Relaxed structures: Fm-3m Li2S(110) on Cm AlGa3N4(010) [wurtzite (11-20)]

5 cells of Li2S(110) on 2 of AlGa3N4(010), with [001] along [001]; the film is strained by +2.7% and −3.3% in the plane and +0.4% along its normal. The learned potential PET-MAD placed the film on the substrate, for up to three pairs of terminations. DFT then relaxed up to 6 Å on each side of the interface, with the rest of the substrate held and the rest of the film rigid, and the same atoms of each slab alone.

The interface (24 Al, 72 Ga, 90 Li, 96 N and 45 S atoms), relaxed in r2SCAN+rVV10:
327
Lattice="5.4754 0 0 0.0019 20.5485 0 0 0 50.4" pbc="T T F"
N 0.877 0.645 7.526
N 0.878 10.92 7.526
N 2.756 3.216 7.634
N 0.904 5.853 7.568
N 2.712 8.364 7.582
N 2.757 13.491 7.634
N 0.905 16.127 7.568
N 2.713 18.639 7.582
Ga 1.083 2.449 7.791
Ga 2.538 5.029 7.775
Al 1.093 7.612 7.809
Ga 2.558 10.172 7.778
Ga 1.083 12.723 7.791
Ga 2.539 15.303 7.775
Al 1.094 17.886 7.809
Ga 2.558 20.446 7.778
Ga 5.45 0.002 9.095
N 3.646 0.691 9.135
Al 3.665 2.589 9.127
N 5.436 3.203 9.145
Ga 5.462 5.155 9.095
N 3.65 5.781 9.137
Ga 3.67 7.72 9.106
Ga 5.451 10.276 9.095
N 3.647 10.965 9.135
Al 3.666 12.863 9.127
N 5.436 13.478 9.145
Ga 5.463 15.429 9.095
N 3.65 16.055 9.137
Ga 3.671 17.995 9.106
N 0.036 8.324 9.16
N 0.037 18.598 9.16
N 0.9 0.633 10.715
N 2.783 3.173 10.733
Ga 2.731 5.136 10.746
N 0.909 5.814 10.72
N 2.714 8.336 10.728
N 0.901 10.908 10.715
N 2.785 13.447 10.733
Ga 2.732 15.41 10.746
N 0.91 16.088 10.72
N 2.715 18.61 10.728
Ga 2.737 0.014 10.752
Ga 0.919 2.582 10.752
Al 0.922 7.716 10.752
Ga 2.739 10.288 10.752
Ga 0.92 12.856 10.752
Al 0.923 17.991 10.752
Ga 0 -0.001 12.309
N 3.658 0.689 12.309
Al 3.653 2.587 12.309
N 5.441 3.205 12.309
Ga 0.01 5.158 12.309
N 3.652 5.774 12.309
Ga 3.652 7.718 12.309
N 0.042 8.312 12.309
Ga 0.001 10.273 12.309
N 3.659 10.964 12.309
Al 3.654 12.861 12.309
N 5.442 13.48 12.309
Ga 0.011 15.432 12.309
N 3.653 16.049 12.309
Ga 3.653 17.992 12.309
N 0.042 18.586 12.309
Ga 2.747 0.021 13.889
N 0.914 0.637 13.889
Ga 0.914 2.581 13.889
N 2.779 3.175 13.889
Ga 2.738 5.136 13.889
N 0.921 5.827 13.889
Al 0.916 7.724 13.889
N 2.704 8.342 13.889
Ga 2.748 10.295 13.889
N 0.915 10.912 13.889
Ga 0.915 12.855 13.889
N 2.78 13.449 13.889
Ga 2.739 15.41 13.889
N 0.922 16.101 13.889
Al 0.917 17.998 13.889
N 2.704 18.617 13.889
Ga 0 -0.001 15.47
N 3.658 0.689 15.47
Al 3.653 2.587 15.47
N 5.441 3.205 15.47
Ga 0.01 5.158 15.47
N 3.652 5.774 15.47
Ga 3.652 7.718 15.47
N 0.042 8.312 15.47
Ga 0.001 10.273 15.47
N 3.659 10.964 15.47
Al 3.654 12.861 15.47
N 5.442 13.48 15.47
Ga 0.011 15.432 15.47
N 3.653 16.049 15.47
Ga 3.653 17.992 15.47
N 0.042 18.586 15.47
Ga 2.747 0.021 17.051
N 0.914 0.637 17.051
Ga 0.914 2.581 17.051
N 2.779 3.175 17.051
Ga 2.738 5.136 17.051
N 0.921 5.827 17.051
Al 0.916 7.724 17.051
N 2.704 8.342 17.051
Ga 2.748 10.295 17.051
N 0.915 10.912 17.051
Ga 0.915 12.855 17.051
N 2.78 13.449 17.051
Ga 2.739 15.41 17.051
N 0.922 16.101 17.051
Al 0.917 17.998 17.051
N 2.704 18.617 17.051
Ga 0 -0.001 18.632
N 3.658 0.689 18.632
Al 3.653 2.587 18.632
N 5.441 3.205 18.632
Ga 0.01 5.158 18.632
N 3.652 5.774 18.632
Ga 3.652 7.718 18.632
N 0.042 8.312 18.632
Ga 0.001 10.273 18.632
N 3.659 10.964 18.632
Al 3.654 12.861 18.632
N 5.442 13.48 18.632
Ga 0.011 15.432 18.632
N 3.653 16.049 18.632
Ga 3.653 17.992 18.632
N 0.042 18.586 18.632
Ga 2.76 0.03 20.233
N 0.922 0.633 20.217
Ga 0.914 2.572 20.212
N 2.774 3.173 20.205
Ga 2.742 5.125 20.212
N 0.928 5.825 20.206
Al 0.914 7.722 20.201
N 2.696 8.347 20.2
Ga 2.749 10.296 20.195
N 0.928 10.928 20.186
Ga 0.906 12.874 20.228
N 2.771 13.455 20.217
Ga 2.745 15.414 20.221
N 0.926 16.094 20.211
Al 0.917 17.997 20.201
N 2.701 18.623 20.194
Ga 0.002 5.136 21.75
Ga 0.002 10.287 21.722
Ga 3.652 18.003 21.745
Ga 0.029 0.004 21.817
N 3.68 0.68 21.812
Al 3.65 2.578 21.788
N 5.44 3.199 21.783
N 3.651 5.774 21.789
Ga 3.637 7.711 21.77
N 0.017 8.324 21.761
N 3.668 10.963 21.756
Al 3.634 12.865 21.802
N 5.427 13.48 21.814
Ga 0.019 15.431 21.796
N 3.659 16.05 21.806
N 0.034 18.587 21.758
N 2.74 3.204 23.334
Al 0.875 7.705 23.346
N 2.636 8.353 23.324
Ga 2.755 10.287 23.334
N 0.965 10.956 23.308
N 2.658 18.659 23.327
N 0.978 0.639 23.407
Ga 0.897 2.569 23.405
Ga 2.734 5.143 23.4
N 0.932 5.826 23.354
N 2.727 13.422 23.406
Ga 2.772 15.372 23.418
N 0.977 16.101 23.36
Al 0.903 18.002 23.35
Ga 2.818 0.07 23.485
Ga 0.851 12.902 23.474
Ga 5.374 10.116 24.57
Ga 3.742 17.835 24.606
Ga 5.323 5.028 24.69
N 3.755 10.892 24.844
N 5.392 18.595 24.802
Al 3.654 2.637 24.873
N 5.393 3.222 24.916
N 3.681 5.854 24.932
Ga 3.589 7.729 24.866
N 5.418 8.304 24.857
Al 3.674 12.715 24.892
Ga 0.035 15.45 24.902
Ga 5.47 20.474 24.917
N 3.795 0.802 24.974
N 5.318 13.552 24.995
N 3.709 16.033 24.972
Li 0.327 7.394 26.52
Li 0.528 2.244 26.594
Li 3.212 14.965 26.58
Li 3.621 10.408 26.738
Li 0.161 18.27 26.715
S 2.514 3.437 26.816
Li 3.207 5.675 26.81
Li 3.277 1.127 26.869
S 2.471 8.255 26.937
Li 0.474 13.825 26.864
S 1.288 16.201 26.917
S 1.47 20.264 26.933
S 2.319 12.451 26.953
Li 1.212 10.297 27.208
Li 2.591 18.215 27.306
Li 0.874 3.887 28.696
S 4.979 6.017 28.691
S 4.995 10.162 28.836
S 4.761 1.777 28.913
Li 3.614 3.794 28.855
Li 0.912 8.025 28.942
Li 3.69 8.06 28.916
S 4.393 18.259 28.884
Li 3.506 12.217 28.954
Li 0.743 12.318 28.982
S 4.671 14.218 28.971
Li 3.143 16.122 28.977
Li 0.328 16.255 29.002
Li 0.406 20.299 28.969
Li 3.199 20.375 29.006
Li 3.481 5.953 30.814
Li 0.648 1.88 30.871
Li 3.385 1.86 30.898
S 2.075 3.935 30.851
Li 0.73 5.953 30.851
S 2.143 8.042 30.899
Li 0.751 10.1 30.933
Li 3.477 10.117 30.878
S 2.058 12.141 30.938
Li 0.612 14.213 30.932
S 1.909 16.253 30.942
Li 0.525 18.303 30.894
S 1.93 20.336 30.95
Li 3.345 14.201 30.959
Li 3.245 18.292 30.976
S 4.756 1.868 32.926
Li 0.647 3.922 32.927
Li 3.389 3.923 32.927
S 4.756 5.977 32.926
Li 0.647 8.032 32.927
Li 3.39 8.032 32.927
S 4.756 10.087 32.926
Li 0.648 12.142 32.927
Li 3.39 12.142 32.927
S 4.757 14.197 32.926
Li 0.648 16.251 32.927
Li 3.39 16.252 32.927
S 4.757 18.306 32.926
Li 0.648 20.361 32.927
Li 3.391 20.361 32.927
Li 0.651 1.868 34.935
Li 3.384 1.867 34.935
S 2.018 3.922 34.934
Li 0.652 5.978 34.935
Li 3.385 5.977 34.935
S 2.018 8.032 34.934
Li 0.652 10.087 34.935
Li 3.385 10.087 34.935
S 2.019 12.142 34.934
Li 0.653 14.197 34.935
Li 3.386 14.197 34.935
S 2.019 16.252 34.934
Li 0.653 18.307 34.935
Li 3.386 18.306 34.935
S 2.02 20.361 34.934
S 4.756 1.868 36.942
Li 0.647 3.922 36.943
Li 3.389 3.923 36.943
S 4.756 5.977 36.942
Li 0.647 8.032 36.943
Li 3.39 8.032 36.943
S 4.756 10.087 36.942
Li 0.648 12.142 36.943
Li 3.39 12.142 36.943
S 4.757 14.197 36.942
Li 0.648 16.251 36.943
Li 3.39 16.252 36.943
S 4.757 18.306 36.942
Li 0.648 20.361 36.943
Li 3.391 20.361 36.943
Li 0.658 1.867 38.939
Li 3.376 1.868 38.939
S 2.017 3.923 38.926
Li 0.658 5.977 38.939
Li 3.376 5.978 38.939
S 2.017 8.033 38.926
Li 0.659 10.087 38.939
Li 3.377 10.088 38.939
S 2.018 12.142 38.926
Li 0.659 14.197 38.939
Li 3.377 14.197 38.939
S 2.018 16.252 38.926
Li 0.659 18.306 38.939
Li 3.377 18.307 38.939
S 2.019 20.362 38.926
Li 0.655 3.922 40.938
Li 3.37 3.922 40.942
Li 0.655 8.032 40.938
Li 3.37 8.032 40.942
Li 0.655 12.141 40.938
Li 3.371 12.142 40.942
Li 0.656 16.251 40.938
Li 3.371 16.251 40.942
Li 0.656 20.361 40.938
Li 3.371 20.361 40.942
S 4.752 1.868 40.963
S 4.753 5.977 40.963
S 4.753 10.087 40.963
S 4.753 14.197 40.963
S 4.754 18.306 40.963
Li 0.784 1.87 42.837
Li 3.242 1.868 42.837
Li 0.784 5.98 42.837
Li 3.242 5.978 42.837
Li 0.784 10.089 42.837
Li 3.243 10.088 42.837
Li 0.785 14.199 42.837
Li 3.243 14.197 42.837
Li 0.785 18.309 42.837
Li 3.243 18.307 42.837
S 2.014 3.922 42.93
S 2.014 8.032 42.93
S 2.014 12.142 42.93
S 2.015 16.251 42.93
S 2.015 20.361 42.93

The strained slab of Fm-3m Li2S(110) alone (90 Li and 45 S atoms), relaxed in r2SCAN+rVV10:
135
Lattice="5.4754 0 0 0.0019 20.5485 0 0 0 30.24" pbc="T T F"
S 2.017 3.925 7.111
S 2.017 8.034 7.111
S 2.018 12.144 7.111
S 2.018 16.253 7.111
S 2.018 20.363 7.111
Li 0.777 1.87 7.191
Li 3.255 1.87 7.192
Li 0.778 5.98 7.191
Li 3.256 5.979 7.192
Li 0.778 10.09 7.191
Li 3.256 10.089 7.192
Li 0.778 14.199 7.191
Li 3.256 14.199 7.192
Li 0.779 18.309 7.191
Li 3.257 18.308 7.192
S 4.755 1.87 9.071
Li 0.656 3.924 9.093
Li 3.379 3.924 9.092
S 4.756 5.979 9.071
Li 0.656 8.034 9.093
Li 3.38 8.034 9.092
S 4.756 10.089 9.071
Li 0.657 12.144 9.093
Li 3.38 12.144 9.092
S 4.756 14.199 9.071
Li 0.657 16.253 9.093
Li 3.38 16.253 9.092
S 4.757 18.308 9.071
Li 0.657 20.363 9.093
Li 3.381 20.363 9.092
Li 0.657 1.87 11.104
Li 3.38 1.869 11.104
S 2.019 3.924 11.114
Li 0.658 5.979 11.104
Li 3.38 5.979 11.104
S 2.019 8.034 11.114
Li 0.658 10.089 11.104
Li 3.381 10.088 11.104
S 2.02 12.143 11.114
Li 0.659 14.199 11.104
Li 3.381 14.198 11.104
S 2.02 16.253 11.114
Li 0.659 18.308 11.104
Li 3.381 18.308 11.104
S 2.021 20.363 11.114
S 4.758 1.869 13.112
Li 0.649 3.924 13.112
Li 3.392 3.924 13.112
S 4.758 5.979 13.112
Li 0.649 8.034 13.112
Li 3.392 8.034 13.112
S 4.759 10.089 13.112
Li 0.65 12.143 13.112
Li 3.392 12.144 13.112
S 4.759 14.198 13.112
Li 0.65 16.253 13.112
Li 3.393 16.253 13.112
S 4.759 18.308 13.112
Li 0.651 20.363 13.112
Li 3.393 20.363 13.112
Li 0.654 1.869 15.12
Li 3.387 1.869 15.12
S 2.02 3.924 15.12
Li 0.654 5.979 15.12
Li 3.387 5.979 15.12
S 2.021 8.034 15.12
Li 0.654 10.089 15.12
Li 3.387 10.088 15.12
S 2.021 12.143 15.12
Li 0.655 14.198 15.12
Li 3.388 14.198 15.12
S 2.022 16.253 15.12
Li 0.655 18.308 15.12
Li 3.388 18.308 15.12
S 2.022 20.363 15.12
S 4.758 1.869 17.128
Li 0.649 3.924 17.128
Li 3.392 3.924 17.128
S 4.758 5.979 17.128
Li 0.649 8.034 17.128
Li 3.392 8.034 17.128
S 4.759 10.089 17.128
Li 0.65 12.143 17.128
Li 3.392 12.144 17.128
S 4.759 14.198 17.128
Li 0.65 16.253 17.128
Li 3.393 16.253 17.128
S 4.759 18.308 17.128
Li 0.651 20.363 17.128
Li 3.393 20.363 17.128
Li 0.66 1.869 19.124
Li 3.378 1.87 19.124
S 2.019 3.924 19.111
Li 0.66 5.979 19.124
Li 3.378 5.98 19.124
S 2.02 8.034 19.111
Li 0.661 10.088 19.124
Li 3.379 10.089 19.124
S 2.02 12.144 19.111
Li 0.661 14.198 19.124
Li 3.379 14.199 19.124
S 2.02 16.253 19.111
Li 0.662 18.308 19.124
Li 3.38 18.309 19.124
S 2.021 20.363 19.111
S 4.754 1.869 21.148
Li 0.657 3.924 21.124
Li 3.372 3.924 21.127
S 4.755 5.979 21.148
Li 0.657 8.033 21.124
Li 3.372 8.034 21.127
S 4.755 10.089 21.148
Li 0.658 12.143 21.124
Li 3.373 12.143 21.127
S 4.756 14.198 21.148
Li 0.658 16.253 21.124
Li 3.373 16.253 21.127
S 4.756 18.308 21.148
Li 0.658 20.362 21.124
Li 3.373 20.363 21.127
Li 0.786 1.871 23.022
Li 3.244 1.87 23.022
Li 0.786 5.981 23.022
Li 3.244 5.98 23.022
Li 0.787 10.091 23.022
Li 3.245 10.089 23.022
Li 0.787 14.201 23.022
Li 3.245 14.199 23.022
Li 0.787 18.31 23.022
Li 3.245 18.309 23.022
S 2.016 3.924 23.115
S 2.016 8.034 23.115
S 2.017 12.143 23.115
S 2.017 16.253 23.115
S 2.017 20.363 23.115
